Relaxed surfaces of Sr3Zn3Ir (Imm2)

Miller indices refer to the conventional cell with roughly a = 4.5 Å, b = 4.5 Å, c = 19.3 Å. A slab's termination, or an adsorbate's site, needn't be the most stable one. Unless it was free, the lattice is the bulk crystal's, which may come from another functional.

A (001) slab (1 Ir, 3 Sr and 3 Zn atoms), relaxed in RPBE with the first 4 atoms held:
7
Lattice="4.498 0 0 0 4.5668 0 0 0 22.6073" pbc="T T F"
Sr 0 0 6.495
Zn 2.249 2.283 7.409
Ir 0 2.283 8.574
Sr 2.249 0 9.788
Zn 0 2.283 11.109
Zn 2.249 2.283 12.594
Sr 0 0 13.653

A (001) slab with Cl added as an adsorbate (1 Cl, 2 Ir, 6 Sr and 6 Zn atoms), relaxed in RPBE with the first 8 atoms held:
15
Lattice="4.498 4.5668 0 -4.498 4.5668 0 0 0 22.6073" pbc="T T F"
Sr 0 0 6.495
Sr 0 4.567 6.495
Zn -2.249 2.283 7.409
Zn 2.249 2.283 7.409
Ir 0 2.283 8.574
Ir 0 6.85 8.574
Sr -2.249 4.567 9.788
Sr 2.249 4.567 9.788
Zn 0 2.283 11.126
Zn 0 6.85 11.126
Zn 2.249 2.442 12.485
Zn 2.249 6.691 12.485
Sr -4.322 4.567 13.766
Sr -0.176 4.567 13.766
Cl -2.249 4.567 15.757

A (001) slab with Cl added as an adsorbate (1 Cl, 2 Ir, 6 Sr and 6 Zn atoms), relaxed in RPBE with the first 6 atoms held:
15
Lattice="4.498 4.5668 0 -4.498 4.5668 0 0 0 22.6073" pbc="T T F"
Sr 0 0 6.468
Sr 0 4.567 6.468
Zn -2.249 2.283 7.524
Zn 2.249 2.283 7.524
Zn 0 2.283 9.009
Zn 0 6.85 9.009
Sr -2.249 4.567 10.311
Sr 2.249 4.567 10.329
Ir 0 2.283 11.537
Ir 0 6.85 11.537
Zn -2.249 2.382 12.623
Zn -2.249 6.752 12.623
Sr 0.107 4.567 13.746
Sr 4.391 4.567 13.746
Cl 2.249 4.567 15.685

A (001) slab with Cl added as an adsorbate (1 Cl, 2 Ir, 6 Sr and 6 Zn atoms), relaxed in RPBE with the first 8 atoms held:
15
Lattice="4.498 4.5668 0 -4.498 4.5668 0 0 0 22.6073" pbc="T T F"
Sr 0 0 6.495
Sr 0 4.567 6.495
Zn -2.249 2.283 7.409
Zn 2.249 2.283 7.409
Ir 0 2.283 8.574
Ir 0 6.85 8.574
Sr -2.249 4.567 9.788
Sr 2.249 4.567 9.788
Zn 0 2.325 11.112
Zn 0 6.809 11.112
Zn -2.249 2.283 12.502
Zn 2.249 2.283 12.502
Sr 0 0 13.724
Sr 0 4.567 13.807
Cl 0 0 16.356

A (001) slab with OH added as an adsorbate (1 H, 2 Ir, 1 O, 6 Sr and 6 Zn atoms), relaxed in RPBE with the first 8 atoms held:
16
Lattice="4.498 4.5668 0 -4.498 4.5668 0 0 0 22.6073" pbc="T T F"
Sr 0 0 6.495
Sr 0 4.567 6.495
Zn -2.249 2.283 7.409
Zn 2.249 2.283 7.409
Ir 0 2.283 8.574
Ir 0 6.85 8.574
Sr -2.249 4.567 9.788
Sr 2.249 4.567 9.788
Zn -0.001 2.286 11.131
Zn 0.001 6.853 11.131
Zn -2.249 2.546 12.509
Zn -2.249 6.576 12.502
Sr 0.298 4.565 13.785
Sr 4.2 4.565 13.785
O 2.249 4.515 15.223
H 2.249 4.234 16.151

A (001) slab with OH added as an adsorbate (1 H, 2 Ir, 1 O, 6 Sr and 6 Zn atoms), relaxed in RPBE with the first 6 atoms held:
16
Lattice="4.498 4.5668 0 -4.498 4.5668 0 0 0 22.6073" pbc="T T F"
Sr 0 0 6.468
Sr 0 4.567 6.468
Zn -2.249 2.283 7.524
Zn 2.249 2.283 7.524
Zn 0 2.283 9.009
Zn 0 6.85 9.009
Sr -2.249 4.568 10.301
Sr 2.249 4.567 10.332
Ir 0 2.284 11.534
Ir 0 6.851 11.534
Zn -2.249 2.441 12.634
Zn -2.249 6.694 12.636
Sr 0.209 4.567 13.747
Sr 4.289 4.567 13.747
O 2.249 4.558 15.123
H 2.249 4.487 16.091

A (001) slab with OH added as an adsorbate (1 H, 2 Ir, 1 O, 6 Sr and 6 Zn atoms), relaxed in RPBE with the first 8 atoms held:
16
Lattice="4.498 4.5668 0 -4.498 4.5668 0 0 0 22.6073" pbc="T T F"
Sr 0 0 6.495
Sr 0 4.567 6.495
Zn -2.249 2.283 7.409
Zn 2.249 2.283 7.409
Ir 0 2.283 8.574
Ir 0 6.85 8.574
Sr -2.249 4.567 9.788
Sr 2.249 4.567 9.788
Zn 0 2.308 11.115
Zn 0 6.825 11.115
Zn -2.249 2.283 12.508
Zn 2.249 2.283 12.508
Sr 0 4.567 13.695
Sr 0 0 13.891
O 0 0 16.06
H 0 0 17.025
